Relaxed point defects in CsInSb (C2/m)

Each is one defect in a periodic cell, named by the atoms that it adds and removes. Nearby atoms may have rearranged, and its site needn't be the most stable one. Unless it was free, the lattice is the bulk crystal's, which may come from another functional.

One In vacancy (Cs16In15Sb16, charge +1), relaxed in r2SCAN+rVV10:
47
Lattice="-12.3053 0 -0.0501 4.9317 -9.3346 -7.7944 -4.9317 -9.3346 7.7944" pbc="T T T"
In 0.247 -9.322 -7.515
Sb -4.839 -9.358 -6.112
Cs -2.173 -11.717 -5.079
Cs -8.272 -9.265 -5.098
Cs -2.114 -7.03 -5.014
Cs 0.997 -9.318 -2.857
Cs 0.87 -13.918 -2.828
Cs -5.206 -7.057 -2.761
Cs -5.384 -11.586 -2.722
Cs 0.929 -4.657 -2.743
Sb -2.632 -14.025 -1.85
Sb -2.397 -9.353 -1.793
Sb -2.521 -4.656 -1.758
Sb -8.692 -2.231 -1.798
Sb -8.714 -16.174 -1.748
Sb -8.575 -7.017 -1.739
Sb -8.739 -11.179 -1.108
In -7.674 -4.641 -0.457
In -1.508 -16.286 -0.372
In -1.588 -11.791 -0.367
In -1.472 -2.296 -0.366
In -1.387 -6.951 -0.348
In -7.747 -13.86 -0.21
In -10.713 -7.097 0.166
In -10.83 -2.353 0.249
In -10.871 -16.367 0.281
In -4.744 -14.042 0.283
In -4.693 -4.621 0.258
In -11.141 -12.017 0.403
In -4.162 -9.321 0.414
Sb -9.718 -9.709 1.266
Sb -3.621 -16.322 1.696
Sb -3.559 -6.917 1.742
Sb -9.768 -4.731 1.653
Sb -3.595 -2.315 1.708
Sb -9.845 -14.132 1.845
Sb -3.608 -11.733 1.768
Cs -7.151 -7.241 2.428
Cs -13.172 -4.592 2.732
Cs -7.035 -11.714 2.836
Cs -13.08 -9.299 2.782
Cs -13.268 -14.079 2.897
Cs -10.186 -7.02 4.927
Cs -10.182 -11.683 4.963
Cs -4.018 -9.244 4.993
Sb -7.488 -9.306 6.008
In -12.57 -9.243 7.428

One In vacancy (Cs16In15Sb16, charge +3), relaxed in r2SCAN+rVV10:
47
Lattice="-12.3053 0 -0.0501 4.9317 -9.3346 -7.7944 -4.9317 -9.3346 7.7944" pbc="T T T"
In 0.219 -9.348 -7.437
Sb -4.86 -9.359 -6.077
Cs -2.17 -11.68 -5.022
Cs -8.303 -9.345 -5.035
Cs -2.164 -6.999 -5.026
Cs 0.888 -14.047 -2.877
Cs 0.849 -9.34 -2.872
Cs -5.314 -6.994 -2.853
Cs 0.839 -4.608 -2.884
Cs -5.328 -11.686 -2.848
Sb -2.586 -9.325 -1.828
Sb -8.725 -16.265 -1.685
Sb -2.541 -13.955 -1.694
Sb -2.54 -4.714 -1.676
Sb -8.724 -2.375 -1.708
Sb -8.723 -11.526 -1.588
Sb -8.718 -7.092 -1.635
In -1.523 -16.317 -0.298
In -1.64 -11.587 -0.317
In -1.623 -7.08 -0.302
In -7.619 -4.675 -0.26
In -1.529 -2.322 -0.307
In -7.625 -13.956 -0.241
Sb -7.718 -9.287 -0.054
In -11.014 -11.967 0.173
In -4.644 -9.351 0.244
In -11.006 -6.734 0.152
In -10.901 -16.391 0.298
In -10.899 -2.322 0.278
In -4.673 -13.983 0.388
In -4.676 -4.734 0.393
Sb -9.814 -13.99 1.748
Sb -9.812 -4.715 1.716
Sb -3.639 -2.358 1.746
Sb -3.631 -16.346 1.756
Sb -3.682 -11.595 1.77
Sb -3.678 -7.104 1.779
Cs -13.264 -4.68 2.72
Cs -13.272 -14.005 2.764
Cs -7.14 -11.61 2.858
Cs -13.036 -9.357 2.866
Cs -7.127 -7.013 2.888
Cs -4.027 -9.329 5.07
Cs -10.183 -11.777 5.231
Cs -10.199 -6.912 5.201
Sb -7.523 -9.321 6.074
In -12.591 -9.317 7.489

One In vacancy (Cs16In15Sb16, charge +2, atomic moments summing to 0.4 μB), loosely relaxed in r2SCAN+rVV10:
47
Lattice="-12.3053 0 -0.0501 4.9317 -9.3346 -7.7944 -4.9317 -9.3346 7.7944" pbc="T T T"
In 0.213 -9.353 -7.444
Sb -4.874 -9.356 -6.092
Cs -2.178 -11.684 -5.016
Cs -8.306 -9.339 -5.029
Cs -2.161 -7.003 -5.015
Cs 0.878 -13.999 -2.805
Cs -5.317 -11.678 -2.841
Cs 0.865 -9.348 -2.822
Cs -5.313 -7.007 -2.842
Cs 0.835 -4.633 -2.844
Sb -2.553 -9.337 -1.824
Sb -8.737 -16.265 -1.706
Sb -2.579 -13.972 -1.72
Sb -2.558 -4.695 -1.678
Sb -8.731 -2.374 -1.707
Sb -8.724 -11.545 -1.592
Sb -8.715 -7.085 -1.633
In -1.525 -16.314 -0.31
In -1.583 -11.626 -0.322
In -1.599 -7.064 -0.312
In -7.636 -4.676 -0.257
In -1.532 -2.322 -0.302
In -7.649 -13.967 -0.238
Sb -7.662 -9.305 -0.104
In -4.626 -9.354 0.226
In -10.971 -6.884 0.213
In -10.892 -16.351 0.31
In -10.934 -11.701 0.34
In -10.898 -2.347 0.294
In -4.691 -13.993 0.372
In -4.69 -4.726 0.388
Sb -3.682 -11.615 1.749
Sb -9.825 -4.728 1.716
Sb -3.639 -16.349 1.752
Sb -9.818 -13.989 1.756
Sb -3.672 -7.091 1.772
Sb -3.647 -2.354 1.755
Cs -13.271 -4.684 2.736
Cs -13.265 -13.988 2.754
Cs -7.168 -11.598 2.821
Cs -13.057 -9.363 2.823
Cs -7.143 -7.053 2.84
Cs -4.024 -9.325 5.065
Cs -10.202 -11.759 5.151
Cs -10.223 -6.951 5.155
Sb -7.529 -9.326 6.068
In -12.6 -9.311 7.477

One Sb vacancy (Cs16In16Sb15, charge +3), relaxed in r2SCAN+rVV10:
47
Lattice="-12.3053 0 -0.0501 4.9317 -9.3346 -7.7944 -4.9317 -9.3346 7.7944" pbc="T T T"
In 0.376 -9.342 -7.532
Cs -2.211 -11.598 -5.091
Cs -2.223 -7.066 -5.103
Cs -8.075 -9.359 -4.991
Cs 0.867 -13.914 -2.932
Cs 0.924 -4.748 -2.88
Cs 0.911 -9.335 -2.818
Cs -5.237 -6.926 -2.666
Cs -5.223 -11.763 -2.635
Sb -2.575 -9.322 -1.803
Sb -2.501 -14.018 -1.719
Sb -8.697 -11.669 -1.75
Sb -8.687 -6.989 -1.722
Sb -2.49 -4.651 -1.748
Sb -8.72 -16.344 -1.522
Sb -8.705 -2.268 -1.53
In -1.49 -11.63 -0.354
In -1.596 -2.277 -0.369
In -1.582 -16.375 -0.326
In -7.574 -13.944 -0.299
In -7.618 -9.332 -0.323
In -1.482 -7.012 -0.349
In -7.573 -4.681 -0.316
In -11.008 -16.046 0.198
In -10.872 -11.615 0.237
In -11.004 -2.625 0.181
In -4.674 -9.351 0.317
In -10.862 -7.113 0.259
In -4.626 -4.67 0.335
In -4.634 -14.029 0.354
Sb -9.782 -13.982 1.665
Sb -3.579 -11.67 1.72
Sb -9.745 -9.369 1.725
Sb -3.581 -7.024 1.715
Sb -9.778 -4.699 1.655
Sb -3.609 -2.3 1.733
Sb -3.626 -16.393 1.755
Cs -13.213 -13.976 2.746
Cs -13.203 -9.343 2.727
Cs -7.028 -7.012 2.745
Cs -7.018 -11.667 2.779
Cs -13.221 -4.704 2.766
Cs -10.193 -11.754 4.9
Cs -10.198 -6.902 4.886
Cs -3.995 -9.321 4.968
Sb -7.462 -9.311 5.961
In -12.277 -9.302 7.154

One Sb vacancy (Cs16In16Sb15, charge -1), relaxed in r2SCAN+rVV10:
47
Lattice="-12.3053 0 -0.0501 4.9317 -9.3346 -7.7944 -4.9317 -9.3346 7.7944" pbc="T T T"
In 0.257 -9.262 -7.486
Cs -2.368 -11.501 -5.215
Cs -8.159 -9.374 -5.003
Cs -2.092 -6.945 -4.944
Cs 0.883 -13.99 -2.824
Cs -5.204 -11.848 -2.801
Cs 0.901 -9.363 -2.807
Cs -5.282 -6.977 -2.831
Cs 0.961 -4.498 -2.598
Sb -8.672 -16.235 -2.042
Sb -8.665 -11.674 -1.798
Sb -2.596 -9.362 -1.827
Sb -8.716 -6.978 -1.818
Sb -2.576 -4.663 -1.757
Sb -2.47 -14.085 -1.697
Sb -8.711 -2.142 -1.562
In -7.641 -14.049 -0.402
In -1.478 -11.678 -0.372
In -7.645 -9.311 -0.389
In -1.499 -7.011 -0.394
In -1.341 -16.457 -0.287
In -7.683 -4.633 -0.339
In -1.447 -2.284 -0.308
In -4.641 -14.102 0.314
In -10.808 -11.735 0.257
In -4.704 -9.363 0.267
In -10.846 -7.063 0.263
In -4.714 -4.678 0.292
In -10.431 -16.754 0.424
In -10.726 -1.978 0.733
Sb -9.778 -14.097 1.646
Sb -3.63 -11.691 1.683
Sb -9.778 -9.394 1.663
Sb -3.628 -7.036 1.677
Sb -9.804 -4.786 1.671
Sb -3.736 -2.303 1.705
Sb -3.541 -16.364 1.801
Cs -13.252 -4.587 2.621
Cs -7.084 -11.725 2.727
Cs -13.224 -9.354 2.726
Cs -13.231 -13.968 2.754
Cs -7.042 -7.023 2.76
Cs -10.133 -7.002 4.872
Cs -10.197 -11.703 4.964
Cs -4.068 -9.361 4.964
Sb -7.531 -9.319 6.007
In -12.597 -9.035 7.416

One Sb vacancy (Cs16In16Sb15, charge -3), relaxed in r2SCAN+rVV10:
47
Lattice="-12.3053 0 -0.0501 4.9317 -9.3346 -7.7944 -4.9317 -9.3346 7.7944" pbc="T T T"
In -2.833 -9.333 -7.756
In 0.224 -9.364 -7.631
Cs -2.167 -11.719 -5.08
Cs -8.223 -9.355 -5.109
Cs -2.196 -6.973 -5.064
Cs -5.257 -11.693 -2.931
Cs 0.883 -9.342 -2.863
Cs -5.295 -6.928 -2.857
Cs 0.929 -14.106 -2.659
Cs 0.941 -4.571 -2.725
Sb -2.597 -13.97 -1.787
Sb -8.683 -11.658 -1.842
Sb -2.602 -9.31 -1.841
Sb -8.711 -6.991 -1.821
Sb -2.57 -4.664 -1.797
Sb -8.685 -2.24 -1.752
Sb -8.669 -16.408 -1.698
In -1.366 -16.374 -0.357
In -7.657 -14.021 -0.373
In -1.499 -11.651 -0.416
In -7.646 -9.324 -0.404
In -1.495 -6.979 -0.404
In -7.689 -4.607 -0.385
In -1.367 -2.268 -0.358
In -10.829 -11.667 0.234
In -4.679 -14.067 0.308
In -4.693 -9.365 0.265
In -10.843 -7.01 0.26
In -4.681 -4.653 0.292
In -10.601 -1.905 0.648
In -10.597 -16.756 0.711
Sb -9.789 -9.352 1.645
Sb -3.63 -16.385 1.737
Sb -9.779 -13.917 1.681
Sb -3.601 -11.675 1.688
Sb -3.617 -7.041 1.677
Sb -9.809 -4.726 1.667
Sb -3.627 -2.346 1.724
Cs -13.225 -14.062 2.649
Cs -7.055 -6.99 2.745
Cs -13.255 -4.659 2.702
Cs -7.029 -11.656 2.774
Cs -13.205 -9.327 2.777
Cs -10.17 -7.05 4.948
Cs -10.168 -11.65 4.98
Cs -3.96 -9.321 5.029
Sb -7.431 -9.31 5.888

One Sb vacancy (Cs16In16Sb15, charge +2, atomic moments summing to 0.3 μB), relaxed in r2SCAN+rVV10:
47
Lattice="-12.3053 0 -0.0501 4.9317 -9.3346 -7.7944 -4.9317 -9.3346 7.7944" pbc="T T T"
In 0.358 -9.358 -7.498
Cs -2.226 -11.585 -5.098
Cs -2.221 -7.099 -5.113
Cs -8.126 -9.37 -5.008
Cs 0.886 -13.946 -2.89
Cs 0.917 -9.327 -2.8
Cs 0.918 -4.665 -2.783
Cs -5.225 -11.76 -2.712
Cs -5.251 -6.961 -2.7
Sb -2.57 -9.331 -1.788
Sb -8.692 -6.987 -1.752
Sb -2.515 -4.659 -1.763
Sb -2.497 -14.015 -1.711
Sb -8.691 -11.675 -1.746
Sb -8.712 -16.363 -1.601
Sb -8.707 -2.292 -1.648
In -1.522 -2.307 -0.353
In -1.58 -16.39 -0.328
In -7.589 -13.974 -0.317
In -1.491 -11.637 -0.338
In -7.626 -9.319 -0.337
In -1.484 -7.002 -0.349
In -7.6 -4.671 -0.331
In -10.958 -16.191 0.211
In -4.644 -14.033 0.344
In -10.863 -11.644 0.253
In -4.681 -9.354 0.313
In -10.843 -7.045 0.27
In -4.644 -4.674 0.313
In -10.848 -2.261 0.39
Sb -9.783 -14.027 1.656
Sb -3.599 -11.676 1.726
Sb -9.757 -9.356 1.704
Sb -3.596 -7.018 1.714
Sb -9.758 -4.668 1.666
Sb -3.613 -2.329 1.734
Sb -3.624 -16.387 1.767
Cs -13.226 -14.003 2.738
Cs -13.206 -9.331 2.724
Cs -13.201 -4.672 2.728
Cs -7.041 -11.681 2.756
Cs -7.042 -7.003 2.752
Cs -10.184 -11.749 4.894
Cs -10.183 -6.922 4.907
Cs -4.028 -9.338 4.972
Sb -7.482 -9.337 5.985
In -12.317 -9.352 7.152

One Sb vacancy (Cs16In16Sb15, charge -2, atomic moments summing to 0.4 μB), loosely relaxed in r2SCAN+rVV10:
47
Lattice="-12.3053 0 -0.0501 4.9317 -9.3346 -7.7944 -4.9317 -9.3346 7.7944" pbc="T T T"
In 0.267 -9.353 -7.534
Cs -2.22 -11.676 -5.083
Cs -8.187 -9.362 -5.091
Cs -2.186 -6.97 -5.062
Cs -5.233 -11.747 -2.857
Cs -5.29 -6.926 -2.856
Cs 0.893 -9.339 -2.846
Cs 0.924 -14.091 -2.666
Cs 0.935 -4.558 -2.685
Sb -8.667 -16.371 -1.761
Sb -2.545 -14.009 -1.753
Sb -8.684 -11.652 -1.837
Sb -2.605 -9.313 -1.837
Sb -8.715 -6.991 -1.823
Sb -2.564 -4.662 -1.783
Sb -8.688 -2.237 -1.744
In -7.661 -14.005 -0.374
In -1.488 -11.646 -0.406
In -7.648 -9.317 -0.397
In -1.495 -6.986 -0.392
In -7.691 -4.62 -0.378
In -1.375 -16.402 -0.322
In -1.396 -2.281 -0.342
In -10.825 -11.664 0.241
In -4.677 -14.059 0.3
In -4.699 -9.353 0.264
In -10.838 -7.022 0.262
In -4.697 -4.663 0.279
In -10.607 -1.925 0.648
In -10.548 -16.763 0.658
Sb -3.627 -16.372 1.747
Sb -9.792 -13.952 1.66
Sb -3.61 -11.671 1.679
Sb -9.784 -9.354 1.655
Sb -3.629 -7.029 1.679
Sb -9.804 -4.733 1.662
Sb -3.647 -2.352 1.725
Cs -13.226 -14.035 2.662
Cs -13.2 -9.326 2.746
Cs -7.062 -6.997 2.744
Cs -13.242 -4.653 2.69
Cs -7.048 -11.666 2.756
Cs -10.162 -7.018 4.934
Cs -10.171 -11.68 4.953
Cs -4.04 -9.322 5.017
Sb -7.497 -9.324 5.954
In -12.617 -9.295 7.619

One interstitial Cs atom (Cs17In16Sb16, charge +1), relaxed in r2SCAN+rVV10:
49
Lattice="-12.3053 0 -0.0501 4.9317 -9.3346 -7.7944 -4.9317 -9.3346 7.7944" pbc="T T T"
In 0.243 -9.301 -7.544
Sb -4.873 -9.237 -6.306
Cs -8.326 -9.312 -5.229
Cs -2.21 -11.662 -5.15
Cs -2.107 -7.026 -5.025
Cs -6.026 -14.039 -3.062
Cs -5.375 -10.759 -3.088
Cs 0.808 -14.005 -2.976
Cs 0.951 -9.428 -2.854
Cs -5.207 -6.916 -2.819
Cs 0.922 -4.656 -2.825
Sb -8.668 -7.035 -1.906
Sb -8.657 -2.249 -1.915
Sb -8.689 -16.209 -1.83
Sb -2.693 -13.994 -1.848
Sb -8.672 -11.788 -1.824
Sb -2.482 -9.343 -1.797
Sb -2.499 -4.648 -1.781
In -7.639 -9.374 -0.471
In -7.616 -4.64 -0.541
In -1.536 -16.245 -0.402
In -1.529 -11.733 -0.417
In -1.466 -7.024 -0.44
In -1.474 -2.268 -0.427
In -7.711 -13.999 -0.132
In -10.833 -7.072 0.125
In -10.834 -2.279 0.116
In -10.894 -16.232 0.167
In -10.88 -11.809 0.168
In -4.683 -9.395 0.232
In -4.694 -4.681 0.22
In -4.711 -14.03 0.359
Sb -9.778 -4.666 1.411
Sb -9.795 -9.454 1.477
Sb -3.661 -7.05 1.601
Sb -3.67 -2.311 1.612
Sb -3.613 -16.353 1.713
Sb -3.615 -11.682 1.689
Sb -9.863 -14.023 1.778
Cs -13.398 -4.667 2.24
Cs -13.28 -9.37 2.53
Cs -7.142 -6.998 2.639
Cs -13.273 -13.993 2.714
Cs -7.035 -11.632 2.757
Cs -10.336 -7.991 4.701
Cs -4 -9.246 4.923
Cs -10.122 -11.775 4.972
Sb -7.428 -9.295 6.01
In -12.575 -9.258 7.348

One interstitial In atom (Cs16In17Sb16, charge +1), loosely relaxed in r2SCAN+rVV10:
49
Lattice="-12.3053 0 -0.0501 4.9317 -9.3346 -7.7944 -4.9317 -9.3346 7.7944" pbc="T T T"
In 0.253 -9.39 -7.496
Sb -4.887 -9.491 -6.022
Cs -2.083 -11.81 -5.053
Cs -2.18 -7.108 -5.073
Cs -8.319 -9.432 -5.01
Cs -5.283 -7.092 -2.865
Cs 0.879 -4.68 -2.894
Cs 0.881 -9.441 -2.831
Cs 0.921 -14.017 -2.684
Cs -5.263 -11.673 -2.73
Sb -2.612 -4.639 -1.981
Sb -2.619 -9.472 -1.854
Sb -8.715 -7.016 -1.857
Sb -8.731 -2.29 -1.875
Sb -2.547 -13.994 -1.681
Sb -8.722 -11.619 -1.569
Sb -8.726 -16.408 -1.529
In -1.5 -7.202 -0.591
In -1.523 -2.033 -0.646
In -7.699 -4.646 -0.473
In -1.488 -16.317 -0.259
In -1.489 -11.663 -0.269
In -7.643 -9.236 -0.3
In -7.664 -14.001 -0.175
In -4.733 -4.679 0.14
In -10.87 -2.321 0.148
In -10.855 -7.027 0.165
In -4.671 -9.309 0.325
In -10.879 -16.423 0.441
In -4.689 -14.03 0.377
In -10.87 -11.652 0.414
In -1.164 -4.575 0.679
Sb -3.519 -6.904 1.617
Sb -9.858 -4.661 1.563
Sb -3.506 -2.445 1.594
Sb -3.645 -16.405 1.747
Sb -3.639 -11.65 1.744
Sb -9.808 -9.24 1.734
Sb -9.825 -14.03 1.809
Cs -13.254 -14.011 2.74
Cs -7.103 -11.585 2.698
Cs -13.233 -9.255 2.746
Cs -7.046 -6.865 2.698
Cs -12.811 -4.739 3.741
Cs -10.232 -11.592 4.896
Cs -4.052 -9.219 4.911
Cs -10.186 -7 5.064
Sb -7.567 -9.13 5.893
In -12.583 -9.448 7.52

One interstitial In atom (Cs16In17Sb16, charge +3), loosely relaxed in r2SCAN+rVV10:
49
Lattice="-12.3053 0 -0.0501 4.9317 -9.3346 -7.7944 -4.9317 -9.3346 7.7944" pbc="T T T"
In 0.249 -9.427 -7.479
Sb -4.841 -9.318 -6.089
Cs -8.32 -9.401 -5.11
Cs -2.121 -7.037 -5.097
Cs -2.052 -11.554 -4.897
Cs 0.795 -4.692 -3.237
Cs -5.321 -7.128 -2.943
Cs 0.863 -13.987 -2.687
Cs -5.249 -11.636 -2.734
Cs 0.945 -9.289 -2.747
Sb -2.795 -4.646 -2.049
Sb -8.673 -6.91 -1.833
Sb -8.696 -2.407 -1.818
Sb -8.697 -16.357 -1.722
Sb -2.554 -13.987 -1.738
Sb -8.683 -11.61 -1.694
Sb -2.527 -9.35 -1.742
In -1.91 -6.912 -0.49
In -7.618 -9.248 -0.355
In -1.875 -2.426 -0.436
In -1.473 -16.321 -0.334
In -7.616 -13.989 -0.335
In -1.452 -11.679 -0.303
In -7.582 -4.66 -0.343
In -12.292 -4.666 -0.034
In -10.852 -16.327 0.263
In -4.688 -14.019 0.296
In -10.831 -11.684 0.295
In -4.671 -9.3 0.338
In -4.736 -4.681 0.28
In -10.437 -6.934 0.379
In -10.387 -2.408 0.441
Sb -3.621 -16.398 1.655
Sb -9.752 -14.02 1.697
Sb -3.61 -11.649 1.68
Sb -9.777 -9.318 1.722
Sb -3.614 -6.919 1.765
Sb -3.64 -2.443 1.78
Sb -9.529 -4.698 1.989
Cs -13.167 -14.019 2.652
Cs -7.067 -11.622 2.678
Cs -13.248 -9.281 2.703
Cs -6.963 -7.073 2.948
Cs -13.112 -4.649 3.204
Cs -10.279 -11.591 4.802
Cs -3.993 -9.377 5.032
Cs -10.169 -7.05 5.076
Sb -7.456 -9.356 6.038
In -12.56 -9.369 7.414

One interstitial In atom (Cs16In17Sb16, charge -1), loosely relaxed in r2SCAN+rVV10:
49
Lattice="-12.3053 0 -0.0501 4.9317 -9.3346 -7.7944 -4.9317 -9.3346 7.7944" pbc="T T T"
In 0.306 -9.574 -7.108
Sb -4.898 -9.451 -6.095
Cs -8.369 -9.359 -5.274
Cs -2.066 -11.818 -5.082
Cs -2.116 -7.085 -5.147
Cs 0.912 -9.476 -3.064
Cs 0.948 -4.613 -2.981
Cs -5.108 -7.049 -2.931
Cs 0.952 -14.044 -2.727
Cs -5.187 -11.4 -2.698
Sb -8.511 -7.038 -2.071
Sb -2.535 -4.708 -1.847
Sb -2.563 -13.885 -1.728
Sb -8.751 -11.563 -1.703
Sb -2.485 -9.302 -1.706
Sb -8.749 -16.33 -1.629
In -0.978 -7.06 -0.916
In -7.681 -4.592 -0.682
In -7.609 -9.234 -0.369
In -1.404 -2.429 -0.385
In -1.535 -16.268 -0.314
In -7.672 -13.908 -0.286
In -1.46 -11.615 -0.272
In -10.611 -7.031 -0.063
In -10.834 -2.341 0.092
In -4.896 -4.671 0.2
In -4.697 -13.858 0.349
In -10.867 -11.637 0.327
In -4.711 -9.25 0.307
In -10.872 -16.351 0.377
In -2.024 -5.561 1.171
Sb -9.728 -4.676 1.364
Sb -9.853 -9.26 1.642
Sb -3.659 -16.214 1.67
Sb -9.768 -13.972 1.751
Sb -3.624 -11.547 1.751
Sb -3.237 -2.87 1.834
Sb -4.379 -6.97 1.926
Cs -13.386 -8.959 2.569
Cs -13.183 -13.925 2.681
Cs -7.076 -11.539 2.763
Cs -7.595 -6.961 3.113
Cs -12.418 -4.556 3.634
Cs -10.194 -11.576 4.928
Cs -4.138 -9.231 5.027
Cs -10.225 -7.117 5.545
Sb -13.68 -11.535 5.792
Sb -7.549 -9.382 6.258
In -12.529 -9.406 7.488

One interstitial In atom (Cs16In17Sb16, charge -3), loosely relaxed in r2SCAN+rVV10:
49
Lattice="-12.3053 0 -0.0501 4.9317 -9.3346 -7.7944 -4.9317 -9.3346 7.7944" pbc="T T T"
In 0.221 -9.482 -7.394
Sb -4.836 -9.346 -5.998
Cs -8.347 -9.474 -5.121
Cs -2.085 -7.016 -5.084
Cs -2.308 -11.623 -4.916
Cs 1.073 -4.629 -3.2
Cs -5.061 -7.047 -2.925
Cs -5.302 -11.667 -2.76
Cs 0.963 -9.201 -2.715
Cs 0.841 -14.027 -2.614
Sb -8.419 -6.903 -2.062
Sb -2.548 -4.697 -1.906
Sb -2.548 -9.341 -1.847
Sb -8.731 -16.403 -1.682
Sb -2.556 -13.997 -1.684
Sb -8.691 -11.596 -1.747
In -7.636 -13.987 -0.386
In -1.465 -11.589 -0.398
In -7.592 -9.189 -0.445
In -7.596 -4.636 -0.369
In -1.492 -16.38 -0.33
In -1.648 -7.051 -0.128
In -1.727 -2.365 -0.115
In -12.302 -4.668 -0.029
In -10.569 -6.969 0.061
In -10.647 -2.292 0.067
In -4.674 -14.022 0.344
In -10.82 -11.625 0.289
In -4.693 -9.255 0.27
In -4.697 -4.703 0.318
In -10.848 -16.422 0.356
Sb -9.753 -14.011 1.64
Sb -3.579 -11.607 1.643
Sb -3.621 -16.409 1.71
Sb -9.687 -9.339 1.664
Sb -3.885 -7.026 1.933
Sb -9.742 -4.64 1.858
Sb -3.884 -2.438 2.012
Cs -13.152 -13.978 2.574
Cs -7.001 -11.649 2.665
Cs -13.192 -9.209 2.718
Cs -7.247 -6.968 2.94
Cs -13.38 -4.71 3.174
Cs -9.982 -11.705 4.813
Cs -4.05 -9.458 5.029
Cs -10.243 -7.018 5.079
Sb -13.345 -11.644 5.811
Sb -7.556 -9.324 6.081
In -12.542 -9.418 7.48

One interstitial In atom (Cs16In17Sb16, charge +2, atomic moments summing to 0.4 μB), loosely relaxed in r2SCAN+rVV10:
49
Lattice="-12.3053 0 -0.0501 4.9317 -9.3346 -7.7944 -4.9317 -9.3346 7.7944" pbc="T T T"
In 0.241 -9.432 -7.462
Sb -4.865 -9.391 -6.134
Cs -8.322 -9.413 -5.107
Cs -2.128 -7.056 -5.122
Cs -2.113 -11.582 -4.893
Cs 0.875 -4.666 -3.241
Cs -5.252 -7.13 -2.972
Cs 0.947 -9.272 -2.75
Cs -5.244 -11.62 -2.721
Cs 0.87 -13.99 -2.646
Sb -2.766 -4.644 -2.018
Sb -8.589 -6.922 -1.906
Sb -8.603 -2.393 -1.893
Sb -8.696 -16.376 -1.708
Sb -2.555 -13.983 -1.717
Sb -8.681 -11.596 -1.692
Sb -2.501 -9.299 -1.705
In -7.598 -9.229 -0.372
In -1.869 -6.862 -0.385
In -7.58 -4.661 -0.37
In -1.479 -16.338 -0.33
In -7.62 -13.988 -0.345
In -1.454 -11.653 -0.299
In -1.847 -2.459 -0.35
In -12.324 -4.668 0.066
In -10.47 -6.907 0.229
In -10.853 -16.359 0.273
In -4.689 -14.021 0.313
In -10.826 -11.661 0.3
In -4.673 -9.286 0.347
In -4.741 -4.682 0.297
In -10.44 -2.448 0.272
Sb -3.62 -16.401 1.671
Sb -9.757 -14.023 1.68
Sb -3.612 -11.646 1.688
Sb -9.782 -9.262 1.672
Sb -3.665 -6.932 1.815
Sb -3.689 -2.432 1.821
Sb -9.595 -4.698 1.931
Cs -13.184 -14.018 2.63
Cs -7.068 -11.613 2.658
Cs -13.242 -9.262 2.701
Cs -7.014 -7.052 2.941
Cs -13.208 -4.665 3.334
Cs -10.207 -11.589 4.78
Cs -3.992 -9.403 5.036
Cs -10.174 -7.053 5.081
Sb -7.451 -9.388 6.072
In -12.547 -9.393 7.411

One interstitial In atom (Cs16In17Sb16, charge -2, atomic moments summing to 0.5 μB), loosely relaxed in r2SCAN+rVV10:
49
Lattice="-12.3053 0 -0.0501 4.9317 -9.3346 -7.7944 -4.9317 -9.3346 7.7944" pbc="T T T"
In 0.222 -9.459 -7.408
Sb -4.812 -9.34 -6.003
Cs -8.314 -9.453 -5.109
Cs -2.081 -7.011 -5.068
Cs -2.248 -11.641 -4.925
Cs 1.031 -4.615 -3.228
Cs -5.122 -7.03 -2.915
Cs -5.301 -11.668 -2.779
Cs 0.934 -9.221 -2.73
Cs 0.847 -14.027 -2.62
Sb -8.492 -6.908 -1.991
Sb -2.563 -4.683 -1.903
Sb -8.482 -2.323 -1.934
Sb -2.571 -9.344 -1.842
Sb -8.726 -16.405 -1.683
Sb -2.555 -13.999 -1.694
Sb -8.698 -11.602 -1.746
In -7.638 -13.988 -0.379
In -1.47 -11.599 -0.392
In -7.594 -9.213 -0.43
In -7.602 -4.638 -0.354
In -1.487 -16.372 -0.331
In -1.642 -7.052 -0.189
In -1.701 -2.345 -0.168
In -12.305 -4.668 -0.032
In -10.599 -6.987 0.117
In -10.655 -2.294 0.133
In -10.841 -16.411 0.349
In -4.672 -14.019 0.336
In -10.823 -11.632 0.289
In -4.693 -9.266 0.271
In -4.699 -4.701 0.304
Sb -9.754 -14.009 1.65
Sb -3.584 -11.602 1.644
Sb -3.612 -16.403 1.705
Sb -9.688 -9.344 1.669
Sb -3.818 -7.013 1.882
Sb -9.73 -4.657 1.862
Sb -3.812 -2.435 1.943
Cs -13.156 -13.979 2.58
Cs -7.01 -11.662 2.678
Cs -13.185 -9.227 2.714
Cs -7.193 -6.984 2.922
Cs -13.338 -4.726 3.199
Cs -10.037 -11.688 4.831
Cs -4.055 -9.443 5.034
Cs -10.233 -7.005 5.066
Sb -7.555 -9.319 6.076
In -12.543 -9.408 7.478

One interstitial Sb atom (Cs16In16Sb17, charge +1), loosely relaxed in r2SCAN+rVV10:
49
Lattice="-12.3053 0 -0.0501 4.9317 -9.3346 -7.7944 -4.9317 -9.3346 7.7944" pbc="T T T"
In 0.314 -9.23 -7.426
Sb -4.781 -9.304 -6.07
Cs -2.11 -11.657 -4.998
Cs -7.98 -8.31 -5.043
Cs -2.074 -6.962 -4.98
Sb -8.68 -11.638 -4.439
Cs 0.992 -14.108 -2.893
Cs -5.339 -11.68 -2.936
Cs 0.974 -9.232 -2.855
Cs -5.144 -6.962 -2.743
Cs 0.928 -4.617 -2.709
Sb -2.528 -13.944 -1.87
Sb -2.539 -9.388 -1.821
Sb -8.621 -16.449 -1.744
Sb -8.608 -6.906 -1.701
Sb -2.51 -4.613 -1.681
Sb -8.658 -2.29 -1.714
Sb -8.79 -11.676 -1.574
In -1.469 -16.235 -0.428
In -7.612 -14.087 -0.393
In -1.533 -11.679 -0.36
In -7.618 -9.267 -0.36
In -1.488 -7.055 -0.416
In -7.581 -4.58 -0.292
In -1.379 -2.291 -0.251
In -10.793 -16.35 0.201
In -4.692 -13.968 0.169
In -4.692 -9.438 0.216
In -10.79 -7.032 0.228
In -10.988 -11.705 0.365
In -4.635 -4.771 0.353
In -10.803 -2.325 0.423
Sb -3.611 -16.184 1.656
Sb -9.765 -14.03 1.663
Sb -3.664 -11.72 1.679
Sb -9.788 -9.369 1.677
Sb -3.644 -7.145 1.654
Sb -9.713 -4.692 1.697
Sb -3.56 -2.338 1.743
Cs -13.245 -9.455 2.734
Cs -12.941 -5.632 2.731
Cs -13.198 -13.861 2.809
Cs -7.082 -11.686 2.771
Cs -7.052 -7.047 2.768
Cs -10.15 -11.652 5.013
Cs -4.035 -9.392 5.022
Cs -10.102 -7.056 5.004
Sb -7.45 -9.335 6.099
In -12.496 -9.364 7.535
